Relaxed structures from a DFT study of NH adsorbed on Ru/Si-terminated CsCl-type RuSi(110)

They can include metastable forms and reference structures, such as a clean host or a free molecule. Learned potentials proposed many of the starting structures, and made any amorphous part.

A slab (HNRu32Si32), relaxed in rev-vdW-DF2 with the first 32 atoms held:
66
Lattice="10.1525 0 0 -3.3842 9.5719 0 0 0 22.5" pbc="T T F"
Ru 0.846 1.196 6
Si 3.384 1.196 6
Ru 5.922 1.196 6
Si 8.46 1.196 6
Si 0 3.59 6
Ru 2.538 3.59 6
Si 5.076 3.59 6
Ru 7.614 3.59 6
Ru -0.846 5.982 6
Si 1.692 5.982 6
Ru 4.23 5.982 6
Si 6.768 5.982 6
Si -1.692 8.375 6
Ru 0.846 8.375 6
Si 3.384 8.375 6
Ru 5.922 8.375 6
Si 0 0 8.072
Ru 2.538 0 8.072
Si 5.076 0 8.072
Ru 7.614 0 8.072
Ru -0.846 2.393 8.072
Si 1.692 2.393 8.072
Ru 4.23 2.393 8.072
Si 6.768 2.393 8.072
Si -1.692 4.786 8.072
Ru 0.846 4.786 8.072
Si 3.384 4.786 8.072
Ru 5.922 4.786 8.072
Ru -2.538 7.179 8.072
Si 0 7.179 8.072
Ru 2.538 7.179 8.072
Si 5.076 7.179 8.072
Ru 0.822 1.21 10.079
Ru 5.92 1.185 10.087
Ru 2.548 3.576 10.09
Ru 7.624 3.595 10.087
Ru -0.827 5.993 10.149
Ru 4.246 5.978 10.09
Ru 0.842 8.354 10.149
Ru 5.902 8.394 10.079
Si 3.383 1.203 10.162
Si 8.457 1.199 10.182
Si 0.006 3.591 10.177
Si 5.09 3.579 10.182
Si 1.709 5.971 10.167
Si 6.762 5.981 10.162
Si -1.734 8.405 10.167
Si 3.385 8.37 10.178
Ru 2.501 0.086 12.113
Ru -0.847 2.417 12.126
Ru 4.248 2.355 12.128
Ru 5.964 4.782 12.128
Ru 7.521 7.185 12.113
Ru 4.208 9.564 12.126
Si 10.138 0.01 12.239
Si 6.77 2.392 12.223
Si 3.497 4.705 12.221
Ru 0.967 4.753 12.155
Ru 2.609 7.075 12.155
Si 1.699 2.442 12.346
Si -1.646 4.811 12.258
Si 5.032 7.155 12.346
Si -0.271 7.37 12.284
Si 1.684 9.519 12.26
N 0.897 6.545 13.281
H 0.882 6.556 14.304

A slab (HNRu32Si32), relaxed in rev-vdW-DF2 with the first 32 atoms held:
66
Lattice="10.1525 0 0 -3.3842 9.5719 0 0 0 22.5" pbc="T T F"
Ru 0.846 1.196 6
Si 3.384 1.196 6
Ru 5.922 1.196 6
Si 8.46 1.196 6
Si 0 3.59 6
Ru 2.538 3.59 6
Si 5.076 3.59 6
Ru 7.614 3.59 6
Ru -0.846 5.982 6
Si 1.692 5.982 6
Ru 4.23 5.982 6
Si 6.768 5.982 6
Si -1.692 8.375 6
Ru 0.846 8.375 6
Si 3.384 8.375 6
Ru 5.922 8.375 6
Si 0 0 8.072
Ru 2.538 0 8.072
Si 5.076 0 8.072
Ru 7.614 0 8.072
Ru -0.846 2.393 8.072
Si 1.692 2.393 8.072
Ru 4.23 2.393 8.072
Si 6.768 2.393 8.072
Si -1.692 4.786 8.072
Ru 0.846 4.786 8.072
Si 3.384 4.786 8.072
Ru 5.922 4.786 8.072
Ru -2.538 7.179 8.072
Si 0 7.179 8.072
Ru 2.538 7.179 8.072
Si 5.076 7.179 8.072
Ru 0.846 1.196 10.085
Ru 5.92 1.192 10.065
Ru 2.538 3.59 10.105
Ru 7.614 3.589 10.15
Ru -0.843 5.987 10.065
Ru 4.23 5.982 10.085
Ru 0.846 8.375 10.091
Ru 5.923 8.375 10.105
Si 3.387 1.191 10.176
Si 8.464 1.19 10.183
Si 0.008 3.588 10.183
Si 5.069 3.591 10.182
Si 1.69 5.988 10.176
Si 6.765 5.989 10.182
Si -1.686 8.375 10.176
Si 3.378 8.376 10.176
Ru 2.534 0.003 12.122
Ru 7.584 0.021 12.125
Ru -0.775 2.342 12.125
Ru 4.26 2.371 12.125
Ru 0.816 4.808 12.125
Ru 5.851 4.837 12.124
Ru -2.508 7.158 12.125
Ru 2.543 7.176 12.122
Si 1.71 2.4 12.27
Si 6.756 2.376 12.274
Si -1.68 4.802 12.274
Si 3.366 4.778 12.269
Si 0.023 7.211 12.287
Si 5.077 7.198 12.269
Si 1.67 9.539 12.287
Si 6.768 9.553 12.27
N 7.614 3.589 13.364
H 7.612 3.59 14.391
